Relaxed structures: amorphous Al0.5Ga0.5O1.09N0.27 on GaN

The learned potential PET-MAD made the insulator by melting and quenching. DFT then relaxed each cell, the stacks only partly.

A periodic stack with two interfaces, and hydrogen caps where the channel is cut (Al29Ga149H18N138O69), relaxed in r2SCAN:
403
Lattice="9.5674 5.5237 0 -9.5674 5.5237 0 0 0 47.9001" pbc="T T T"
Ga -1.569 2.76 0.028
Ga 9.545 5.531 -0.002
Ga 4.78 8.286 0.012
Ga 1.597 2.734 0.13
Ga -6.358 5.535 0.13
Ga -4.755 8.288 0.179
N 6.387 7.33 0.538
N -1.578 4.606 0.629
N 1.609 4.616 0.551
N 7.967 4.602 0.631
N 0.034 7.345 0.634
N 3.217 7.34 0.648
N 1.589 10.105 0.576
N -0.004 1.825 0.691
N -4.751 4.593 0.67
N 4.791 4.614 0.653
N -3.144 7.349 0.651
N -6.362 7.372 0.742
Ga -0.006 1.836 2.626
Ga -4.771 4.6 2.613
Ga -1.591 4.609 2.586
Ga 1.597 4.618 2.563
Ga 4.785 4.618 2.598
Ga 7.965 4.604 2.581
Ga -3.175 7.358 2.606
Ga 0.004 7.361 2.585
Ga 3.191 7.36 2.591
Ga 6.378 7.354 2.556
Ga 1.586 10.119 2.582
Ga 3.191 1.844 2.662
N 0 0 3.237
N -4.784 2.762 3.237
N -1.595 2.762 3.237
N 1.595 2.762 3.237
N 4.784 2.762 3.237
N -6.378 5.524 3.237
N -3.189 5.524 3.237
N 0 5.524 3.237
N 3.189 5.524 3.237
N 6.378 5.524 3.237
N -1.595 8.286 3.237
N 1.595 8.286 3.237
Ga 0 0 5.194
Ga -4.784 2.762 5.194
Ga -1.595 2.762 5.194
Ga 1.595 2.762 5.194
Ga 4.784 2.762 5.194
Ga -6.378 5.524 5.194
Ga -3.189 5.524 5.194
Ga 0 5.524 5.194
Ga 3.189 5.524 5.194
Ga 6.378 5.524 5.194
Ga -1.595 8.286 5.194
Ga 1.595 8.286 5.194
N -3.189 1.841 5.835
N 0 1.841 5.835
N 3.189 1.841 5.835
N -7.973 4.603 5.835
N -4.784 4.603 5.835
N -1.595 4.603 5.835
N 1.595 4.603 5.835
N 4.784 4.603 5.835
N 7.973 4.603 5.835
N -3.189 7.365 5.835
N 0 7.365 5.835
N 3.189 7.365 5.835
Ga -3.189 1.841 7.792
Ga 0 1.841 7.792
Ga 3.189 1.841 7.792
Ga -7.973 4.603 7.792
Ga -4.784 4.603 7.792
Ga -1.595 4.603 7.792
Ga 1.595 4.603 7.792
Ga 4.784 4.603 7.792
Ga 7.973 4.603 7.792
Ga -3.189 7.365 7.792
Ga 0 7.365 7.792
Ga 3.189 7.365 7.792
N 0 0 8.432
N -4.784 2.762 8.432
N -1.595 2.762 8.432
N 1.595 2.762 8.432
N 4.784 2.762 8.432
N -6.378 5.524 8.432
N -3.189 5.524 8.432
N 0 5.524 8.432
N 3.189 5.524 8.432
N 6.378 5.524 8.432
N -1.595 8.286 8.432
N 1.595 8.286 8.432
Ga 0 0 10.389
Ga -4.784 2.762 10.389
Ga -1.595 2.762 10.389
Ga 1.595 2.762 10.389
Ga 4.784 2.762 10.389
Ga -6.378 5.524 10.389
Ga -3.189 5.524 10.389
Ga 0 5.524 10.389
Ga 3.189 5.524 10.389
Ga 6.378 5.524 10.389
Ga -1.595 8.286 10.389
Ga 1.595 8.286 10.389
N -3.189 1.841 11.029
N 0 1.841 11.029
N 3.189 1.841 11.029
N -7.973 4.603 11.029
N -4.784 4.603 11.029
N -1.595 4.603 11.029
N 1.595 4.603 11.029
N 4.784 4.603 11.029
N 7.973 4.603 11.029
N -3.189 7.365 11.029
N 0 7.365 11.029
N 3.189 7.365 11.029
H -3.189 1.841 12.049
H 0 1.841 12.049
H 3.189 1.841 12.049
H -7.973 4.603 12.049
H -1.595 4.603 12.049
H 4.784 4.603 12.049
H -3.189 7.365 12.049
H 0 7.365 12.049
H 3.189 7.365 12.049
H -3.189 1.841 16.009
H 0 1.841 16.009
H 3.189 1.841 16.009
H -7.973 4.603 16.009
H -1.595 4.603 16.009
H 4.784 4.603 16.009
H -3.189 7.365 16.009
H 0 7.365 16.009
H 3.189 7.365 16.009
N -3.189 1.841 17.029
N 0 1.841 17.029
N 3.189 1.841 17.029
N -7.973 4.603 17.029
N -4.784 4.603 17.029
N -1.595 4.603 17.029
N 1.595 4.603 17.029
N 4.784 4.603 17.029
N 7.973 4.603 17.029
N -3.189 7.365 17.029
N 0 7.365 17.029
N 3.189 7.365 17.029
Ga 0 0 17.669
Ga -4.784 2.762 17.669
Ga -1.595 2.762 17.669
Ga 1.595 2.762 17.669
Ga 4.784 2.762 17.669
Ga -6.378 5.524 17.669
Ga -3.189 5.524 17.669
Ga 0 5.524 17.669
Ga 3.189 5.524 17.669
Ga 6.378 5.524 17.669
Ga -1.595 8.286 17.669
Ga 1.595 8.286 17.669
N 0 0 19.626
N -4.784 2.762 19.626
N -1.595 2.762 19.626
N 1.595 2.762 19.626
N 4.784 2.762 19.626
N -6.378 5.524 19.626
N -3.189 5.524 19.626
N 0 5.524 19.626
N 3.189 5.524 19.626
N 6.378 5.524 19.626
N -1.595 8.286 19.626
N 1.595 8.286 19.626
Ga -3.189 1.841 20.266
Ga 0 1.841 20.266
Ga 3.189 1.841 20.266
Ga -7.973 4.603 20.266
Ga -4.784 4.603 20.266
Ga -1.595 4.603 20.266
Ga 1.595 4.603 20.266
Ga 4.784 4.603 20.266
Ga 7.973 4.603 20.266
Ga -3.189 7.365 20.266
Ga 0 7.365 20.266
Ga 3.189 7.365 20.266
N -3.189 1.841 22.223
N 0 1.841 22.223
N 3.189 1.841 22.223
N -7.973 4.603 22.223
N -4.784 4.603 22.223
N -1.595 4.603 22.223
N 1.595 4.603 22.223
N 4.784 4.603 22.223
N 7.973 4.603 22.223
N -3.189 7.365 22.223
N 0 7.365 22.223
N 3.189 7.365 22.223
Ga 0 0 22.863
Ga -4.784 2.762 22.863
Ga -1.595 2.762 22.863
Ga 1.595 2.762 22.863
Ga 4.784 2.762 22.863
Ga -6.378 5.524 22.863
Ga -3.189 5.524 22.863
Ga 0 5.524 22.863
Ga 3.189 5.524 22.863
Ga 6.378 5.524 22.863
Ga -1.595 8.286 22.863
Ga 1.595 8.286 22.863
N 0 0 24.82
N -4.784 2.762 24.82
N -1.595 2.762 24.82
N 1.595 2.762 24.82
N 4.784 2.762 24.82
N -6.378 5.524 24.82
N -3.189 5.524 24.82
N 0 5.524 24.82
N 3.189 5.524 24.82
N 6.378 5.524 24.82
N -1.595 8.286 24.82
N 1.595 8.286 24.82
Ga 0.007 1.837 25.437
Ga 3.191 1.846 25.445
Ga 1.591 4.606 25.441
Ga -7.974 4.606 25.463
Ga -4.78 4.606 25.501
Ga -1.598 4.604 25.466
Ga 4.778 4.61 25.485
Ga -3.187 7.362 25.508
Ga -0.002 7.368 25.485
Ga 3.172 7.372 25.457
Ga 6.372 7.362 25.468
Ga -1.59 10.125 25.502
N 0.019 1.838 27.346
N 3.205 1.871 27.365
N -7.974 4.634 27.385
N -1.61 4.584 27.411
N 1.576 4.626 27.358
N -0.034 7.363 27.442
N 3.115 7.402 27.382
N 6.348 7.359 27.436
N -4.782 4.599 27.497
N 4.758 4.646 27.466
N -3.199 7.357 27.499
N -1.59 10.125 27.486
Ga -1.572 2.714 27.963
Ga 1.598 2.784 28.005
Ga -0.016 5.512 28.022
Ga -6.399 5.568 28.027
Ga 3.121 5.578 28.023
Ga 4.717 8.249 28.036
Ga 0.028 0.032 28.087
Ga 4.759 2.787 28.051
Ga 6.384 5.531 28.103
Ga -1.599 8.278 28.149
Ga 1.523 8.353 28.114
Ga -3.165 5.494 28.18
O -1.387 2.518 29.803
O 0.285 0.251 29.886
O 4.613 2.841 29.936
N 1.662 2.905 29.877
O -0.032 5.248 29.893
O 2.661 5.797 29.853
O -6.479 5.857 29.854
O 4.422 7.862 29.862
O 6.339 5.504 29.981
O -1.558 8.183 30.031
N 1.446 8.569 30.001
N -2.938 5.338 30.115
Al 3.063 1.964 30.632
Al 1.512 4.604 30.561
Al 2.782 7.47 30.615
Al 0.24 1.905 30.705
Ga -1.45 4.19 30.66
Al -7.857 4.908 30.952
Ga 5.681 6.975 31.038
Ga 5.548 4.083 31.05
Al -0.074 8.266 31.11
Ga -4.354 4.653 31.275
Ga -2.542 6.994 31.296
O 1.449 1.055 31.829
O -0.286 3.301 31.859
O -6.162 4.488 31.884
O 4.832 5.521 31.937
N -3.79 2.974 32.117
O 0.437 9.622 32.123
O -0.887 7.04 32.236
O 3.543 2.28 32.303
O 1.844 4.667 32.272
N 2.744 7.426 32.45
N -3.349 8.503 32.407
O -3.699 5.933 32.48
Ga 3.304 5.667 32.947
Al 3.971 8.682 32.972
Al -4.606 7.248 33.151
Al 0.373 4.168 33.378
Ga 2.227 1.515 33.509
O -1.542 4.597 33.672
Ga -2.922 3.348 33.848
Al -1.176 6.324 33.928
Al 0.364 9.862 33.863
Ga -2.638 9.109 34.049
O 0.469 5.793 34.229
O 1.327 2.948 34.332
O 8.297 4.796 34.318
O -4.764 3.86 34.37
O -8.11 5.605 34.435
Ga 1.794 7.076 34.434
O -2.207 1.883 34.513
O -5.529 6.644 34.526
N 3.369 6.172 34.738
O 0.828 8.498 34.794
O -2.246 7.453 34.854
O 5.909 4.755 35.108
Al 7.296 5.936 35.332
Al -4.988 5.206 35.524
Ga 4.247 5.163 35.929
Al 1.618 3.181 36.09
Al -7.926 5.466 36.18
O 3.34 3.581 36.387
N -3.458 5.373 36.469
O -6.35 4.837 36.628
O 0.397 4.131 36.73
Ga -2.649 6.972 36.805
O 1.676 1.569 36.869
O 0.347 10.164 36.945
O -4.074 2.445 37.035
O 7.396 5.983 37.101
O -0.872 6.771 37.354
Ga -3.361 3.994 37.727
O 4.691 5.313 37.796
Ga 0.203 8.355 37.836
Al 5.959 6.599 37.941
O -3.841 8.081 38.049
Ga 4.104 3.479 38.086
Ga -0.25 5.105 38.084
Al -6.445 4.189 38.324
Ga 8.752 5.343 38.266
N 2.006 8.264 38.312
Al 1.604 1.561 38.649
O -1.705 3.953 38.752
N -1.219 9.111 38.785
N -4.744 4.146 39.128
N -0.083 1.251 39.25
O 2.549 3.033 39.162
O -7.257 5.528 39.263
N 1.002 5.531 39.41
Ga 2.264 6.838 39.41
O 6.46 7.291 39.538
Ga -2.728 8.506 39.646
Al -1.331 2.462 39.826
Al 1.453 4.095 40.342
Al 5.013 8.127 40.261
Ga -4.251 5.351 40.499
N 3.676 6.934 40.639
Al -8.168 5.538 40.839
N -3.502 6.975 40.819
O -0.11 3.421 40.974
N 6.532 4.214 41.135
O -0.176 10.311 41.236
O 2.095 1.427 41.563
O -4.544 3.767 41.646
O -1.763 1.641 41.764
Al 7.789 5.387 41.781
O 2.388 4.378 41.87
Ga -3.538 8.288 42.126
O 2.005 9.716 42.081
Ga 3.621 5.913 42.15
Al -0.866 2.958 42.503
Al 0.331 9.353 42.641
Ga 2.176 2.729 42.738
Al -5.978 3.675 42.709
O 4.796 5.35 43.381
O -1.659 4.168 43.458
O 3.314 7.618 43.543
O 0.188 7.853 43.482
O -1.067 10.354 43.48
O 0.447 2.392 43.634
O -5.488 4.885 43.848
O -3.496 8.424 43.982
O 3.353 2.833 44.132
Ga 4.759 4.305 44.804
Ga -1.624 4.576 45.159
Al 3.329 7.321 45.241
Ga 0.086 7.394 45.184
Ga -1.635 10.046 45.164
Ga 0.078 1.874 45.321
Al -4.886 4.673 45.382
Ga -3.089 7.355 45.389
Al -6.303 7.377 45.541
O 6.314 5.066 45.933
N -3.213 5.483 45.893
O -0.212 5.646 45.926
O 3.57 5.672 45.965
O 9.227 5.714 46.046
O 1.732 7.824 46.044
N -1.474 8.276 45.975
O -1.248 2.948 46.096
O -5.094 2.999 46.065
O 1.68 2.277 46.227
O -6.064 5.759 46.218
O -4.802 8.193 46.206
Ga -0.003 5.527 47.813
Ga 3.236 5.52 47.801
Ga 6.366 5.462 47.77
Ga -3.17 5.515 47.868
Ga 1.635 8.233 47.881
Ga -1.542 8.288 47.893

A periodic stack with two interfaces, and hydrogen caps where the channel is cut (Al29Ga149H18N138O69), relaxed in r2SCAN:
403
Lattice="9.5674 5.5237 0 -9.5674 5.5237 0 0 0 47.6346" pbc="T T T"
Ga 4.732 2.738 0.007
Ga -0.035 5.513 0.035
Ga 1.579 8.314 0.004
Ga 4.798 8.259 0.013
Ga 1.591 2.738 0.06
Ga -1.654 2.764 0.07
Ga 9.525 5.519 0.148
N 1.568 4.583 0.631
N 4.76 4.59 0.595
N -6.388 7.329 0.641
N -3.208 7.386 0.606
N -0.024 7.386 0.616
N 3.168 7.385 0.626
N -1.639 10.091 0.64
N -0.017 1.856 0.688
N -4.788 4.58 0.655
N -1.619 4.606 0.66
N 6.358 7.323 0.679
N 1.578 10.129 0.662
Ga -0.002 1.849 2.622
Ga -7.966 4.602 2.604
Ga -4.781 4.601 2.582
Ga -1.6 4.606 2.596
Ga 1.593 4.603 2.586
Ga 4.783 4.604 2.56
Ga -6.374 7.358 2.597
Ga -3.188 7.369 2.569
Ga -0.007 7.376 2.58
Ga 3.188 7.371 2.579
Ga 6.373 7.354 2.604
Ga -1.612 10.115 2.586
N 0 0 3.237
N -4.784 2.762 3.237
N -1.595 2.762 3.237
N 1.595 2.762 3.237
N 4.784 2.762 3.237
N -6.378 5.524 3.237
N -3.189 5.524 3.237
N 0 5.524 3.237
N 3.189 5.524 3.237
N 6.378 5.524 3.237
N -1.595 8.286 3.237
N 1.595 8.286 3.237
Ga 0 0 5.194
Ga -4.784 2.762 5.194
Ga -1.595 2.762 5.194
Ga 1.595 2.762 5.194
Ga 4.784 2.762 5.194
Ga -6.378 5.524 5.194
Ga -3.189 5.524 5.194
Ga 0 5.524 5.194
Ga 3.189 5.524 5.194
Ga 6.378 5.524 5.194
Ga -1.595 8.286 5.194
Ga 1.595 8.286 5.194
N -3.189 1.841 5.835
N 0 1.841 5.835
N 3.189 1.841 5.835
N -7.973 4.603 5.835
N -4.784 4.603 5.835
N -1.595 4.603 5.835
N 1.595 4.603 5.835
N 4.784 4.603 5.835
N 7.973 4.603 5.835
N -3.189 7.365 5.835
N 0 7.365 5.835
N 3.189 7.365 5.835
Ga -3.189 1.841 7.792
Ga 0 1.841 7.792
Ga 3.189 1.841 7.792
Ga -7.973 4.603 7.792
Ga -4.784 4.603 7.792
Ga -1.595 4.603 7.792
Ga 1.595 4.603 7.792
Ga 4.784 4.603 7.792
Ga 7.973 4.603 7.792
Ga -3.189 7.365 7.792
Ga 0 7.365 7.792
Ga 3.189 7.365 7.792
N 0 0 8.432
N -4.784 2.762 8.432
N -1.595 2.762 8.432
N 1.595 2.762 8.432
N 4.784 2.762 8.432
N -6.378 5.524 8.432
N -3.189 5.524 8.432
N 0 5.524 8.432
N 3.189 5.524 8.432
N 6.378 5.524 8.432
N -1.595 8.286 8.432
N 1.595 8.286 8.432
Ga 0 0 10.389
Ga -4.784 2.762 10.389
Ga -1.595 2.762 10.389
Ga 1.595 2.762 10.389
Ga 4.784 2.762 10.389
Ga -6.378 5.524 10.389
Ga -3.189 5.524 10.389
Ga 0 5.524 10.389
Ga 3.189 5.524 10.389
Ga 6.378 5.524 10.389
Ga -1.595 8.286 10.389
Ga 1.595 8.286 10.389
N -3.189 1.841 11.029
N 0 1.841 11.029
N 3.189 1.841 11.029
N -7.973 4.603 11.029
N -4.784 4.603 11.029
N -1.595 4.603 11.029
N 1.595 4.603 11.029
N 4.784 4.603 11.029
N 7.973 4.603 11.029
N -3.189 7.365 11.029
N 0 7.365 11.029
N 3.189 7.365 11.029
H -3.189 1.841 12.049
H 0 1.841 12.049
H 3.189 1.841 12.049
H -7.973 4.603 12.049
H -1.595 4.603 12.049
H 4.784 4.603 12.049
H -3.189 7.365 12.049
H 0 7.365 12.049
H 3.189 7.365 12.049
H -3.189 1.841 16.009
H 0 1.841 16.009
H 3.189 1.841 16.009
H -7.973 4.603 16.009
H -1.595 4.603 16.009
H 4.784 4.603 16.009
H -3.189 7.365 16.009
H 0 7.365 16.009
H 3.189 7.365 16.009
N -3.189 1.841 17.029
N 0 1.841 17.029
N 3.189 1.841 17.029
N -7.973 4.603 17.029
N -4.784 4.603 17.029
N -1.595 4.603 17.029
N 1.595 4.603 17.029
N 4.784 4.603 17.029
N 7.973 4.603 17.029
N -3.189 7.365 17.029
N 0 7.365 17.029
N 3.189 7.365 17.029
Ga 0 0 17.669
Ga -4.784 2.762 17.669
Ga -1.595 2.762 17.669
Ga 1.595 2.762 17.669
Ga 4.784 2.762 17.669
Ga -6.378 5.524 17.669
Ga -3.189 5.524 17.669
Ga 0 5.524 17.669
Ga 3.189 5.524 17.669
Ga 6.378 5.524 17.669
Ga -1.595 8.286 17.669
Ga 1.595 8.286 17.669
N 0 0 19.626
N -4.784 2.762 19.626
N -1.595 2.762 19.626
N 1.595 2.762 19.626
N 4.784 2.762 19.626
N -6.378 5.524 19.626
N -3.189 5.524 19.626
N 0 5.524 19.626
N 3.189 5.524 19.626
N 6.378 5.524 19.626
N -1.595 8.286 19.626
N 1.595 8.286 19.626
Ga -3.189 1.841 20.266
Ga 0 1.841 20.266
Ga 3.189 1.841 20.266
Ga -7.973 4.603 20.266
Ga -4.784 4.603 20.266
Ga -1.595 4.603 20.266
Ga 1.595 4.603 20.266
Ga 4.784 4.603 20.266
Ga 7.973 4.603 20.266
Ga -3.189 7.365 20.266
Ga 0 7.365 20.266
Ga 3.189 7.365 20.266
N -3.189 1.841 22.223
N 0 1.841 22.223
N 3.189 1.841 22.223
N -7.973 4.603 22.223
N -4.784 4.603 22.223
N -1.595 4.603 22.223
N 1.595 4.603 22.223
N 4.784 4.603 22.223
N 7.973 4.603 22.223
N -3.189 7.365 22.223
N 0 7.365 22.223
N 3.189 7.365 22.223
Ga 0 0 22.863
Ga -4.784 2.762 22.863
Ga -1.595 2.762 22.863
Ga 1.595 2.762 22.863
Ga 4.784 2.762 22.863
Ga -6.378 5.524 22.863
Ga -3.189 5.524 22.863
Ga 0 5.524 22.863
Ga 3.189 5.524 22.863
Ga 6.378 5.524 22.863
Ga -1.595 8.286 22.863
Ga 1.595 8.286 22.863
N 0 0 24.82
N -4.784 2.762 24.82
N -1.595 2.762 24.82
N 1.595 2.762 24.82
N 4.784 2.762 24.82
N -6.378 5.524 24.82
N -3.189 5.524 24.82
N 0 5.524 24.82
N 3.189 5.524 24.82
N 6.378 5.524 24.82
N -1.595 8.286 24.82
N 1.595 8.286 24.82
Ga 1.604 10.118 25.436
Ga -3.186 1.842 25.483
Ga 0.001 1.85 25.47
Ga 3.181 1.845 25.471
Ga -4.776 4.603 25.461
Ga -1.587 4.596 25.483
Ga 1.594 4.609 25.46
Ga 4.786 4.613 25.457
Ga 7.968 4.614 25.476
Ga -3.179 7.364 25.451
Ga 0.004 7.368 25.467
Ga 3.19 7.367 25.455
N 0.026 1.853 27.415
N -7.919 4.585 27.364
N -4.739 4.617 27.41
N 1.594 4.636 27.395
N 4.803 4.615 27.396
N -3.144 7.379 27.39
N 0.016 7.388 27.415
N 3.21 7.381 27.379
N -3.183 1.846 27.453
N 3.18 1.86 27.453
N -1.56 4.577 27.453
N 7.982 4.671 27.453
Ga -4.783 2.768 28.041
Ga -9.484 5.527 27.971
Ga -6.349 5.526 28.02
Ga -3.143 5.545 28.048
Ga 0.023 5.548 28.044
Ga -4.755 8.291 27.957
Ga -1.571 2.716 28.139
Ga 1.587 2.824 28.091
Ga 3.188 5.54 28.068
Ga 6.351 5.543 28.112
Ga 1.634 8.286 28.054
Ga -1.567 8.35 28.073
O -8.992 5.593 29.774
O -4.536 8.386 29.806
O 1.3 3.025 29.895
O -6.235 5.303 29.875
N 3.199 5.582 29.922
O 4.632 8.327 29.932
N -3.092 5.545 29.996
O -0.231 5.721 29.967
N 1.648 8.224 30.001
N -1.493 8.362 29.961
N -1.56 2.668 30.084
O 6.125 5.619 30.05
Ga 4.56 4.519 30.587
Ga -4.67 4.611 30.642
Al -1.517 4.562 30.57
Al 3.222 7.283 30.596
Ga -3.093 7.438 30.563
Al 0.034 7.439 30.556
Ga -7.742 4.504 30.689
Ga 0.025 1.555 30.767
Al 6.985 6.856 31.062
Al 1.892 3.571 31.485
Al -1.48 9.473 31.564
N 8.321 5.787 31.847
O 3.613 3.75 32.009
O 1.305 1.94 32.072
O -3.003 8.579 32.13
O -0.267 8.171 32.173
O -1.474 4.556 32.304
O 3.324 7.317 32.292
N -4.504 4.727 32.449
O -7.499 4.777 32.484
O -2.844 2.06 32.669
O 1.26 4.712 32.695
Ga -3.053 3.831 33.074
Al -1.338 1.285 33.533
Ga -7.895 6.389 33.529
Ga -5.922 4.51 33.558
Al -0.237 4.605 33.68
Ga 3.189 4.284 33.761
Al 2.91 7.217 33.923
Al -0.403 7.747 33.88
Al -3.308 8.531 33.902
O -0.469 2.821 34.048
O -1.186 6.201 34.244
O 0.087 0.335 34.338
O 5.148 4.221 34.382
O -1.596 9.01 34.395
O 2.409 2.756 34.481
O 1.191 7.395 34.459
O -6.456 5.903 34.629
O -3.883 7.063 34.645
O 3.69 8.58 34.732
O -2.857 4.099 34.932
N 3.236 5.733 35.01
O 7.32 6.353 35.077
Al -2.669 5.919 35.202
Al 8.533 4.943 35.4
Al 0.631 2.807 35.547
O 0.512 4.615 35.478
Al -6.043 7.336 35.716
Ga 1.565 6.041 35.85
Ga -2.659 2.483 36.031
Al 4.647 4.878 35.976
O 1.73 1.781 36.554
Ga 3.476 8.474 36.593
O -0.839 2.473 36.666
O 4.092 3.315 36.694
O -0.419 9.723 36.79
O -2.711 6.098 36.92
O 2.204 9.742 37.014
O 1.987 7.304 37.116
O 5.529 5.763 37.159
N -4.255 2.998 37.299
Al -7.411 5.885 37.508
N -5.555 6.253 37.501
Al 0.756 8.682 37.602
Ga -4.116 4.975 37.691
Al -0.381 1.951 38.281
Ga 4.219 2.457 38.383
O -0.476 7.477 38.359
Ga 5.771 6.903 38.548
O 0.752 0.629 38.627
Ga -2.179 6.789 38.645
O -2.071 2.054 38.973
O -2.794 4.969 39.063
O -3.484 8.205 39.08
O 0.034 3.369 39.286
O 1.348 9.057 39.337
Al -1.727 3.688 39.67
N 3.204 2.63 39.983
O 5.732 5.726 40.03
Ga 6.777 4.135 40.166
Ga -8.809 5.2 40.25
Ga -0.142 7.871 40.188
O -0.942 9.664 40.418
Ga 1.441 3.028 40.599
O -1.619 6.829 40.617
Al 2.581 8.525 40.646
O 1.409 7.175 40.934
O 4.27 8.139 40.922
O 0.672 1.297 41.217
O -7.128 4.727 41.158
Ga -4.919 7.908 41.153
O -2.054 4.009 41.328
O 3.137 5.127 41.587
Al 4.794 5.477 41.637
O 5.692 3.855 41.712
Al -2.488 5.766 41.736
N -4.244 6.324 41.805
O 0.617 4.159 41.899
Al 1.589 5.71 42.033
Ga -5.788 5.435 42.291
Al -4.481 2.692 42.532
Al 0.957 0.931 42.909
Al -1.138 3.633 42.862
O 5.205 6.52 42.989
O -1.551 5.448 43.264
O -6.86 6.861 43.319
O -2.842 2.923 43.444
O 1.244 6.643 43.422
N -5.52 3.968 43.48
O -0.171 2.162 43.619
N 0.776 10.256 43.565
Ga -7.205 4.196 44.489
Ga 6.262 7.169 44.802
Ga -1.68 6.264 44.94
Ga -0.323 9.54 44.878
Ga -4.541 4.553 45.056
Ga 1.545 6.476 45.121
Al -6.449 7.182 45.066
Ga 6.118 3.715 45.194
Al -0.099 1.774 45.343
N -1.735 8.308 45.437
N 6.342 5.479 45.627
O 4.546 2.718 45.655
N -6.255 5.432 45.703
N -3.184 5.581 45.731
O 1.415 8.414 45.71
O 1.575 2.321 45.818
O -4.491 2.779 45.812
O 2.955 5.657 45.817
O -0.075 5.767 45.826
O -1.579 2.489 45.893
O 9.416 5.607 45.942
Ga 6.367 5.534 47.537
Ga -1.62 8.277 47.541
Ga -6.383 5.467 47.594
Ga -3.217 5.521 47.579
Ga 3.169 5.531 47.589
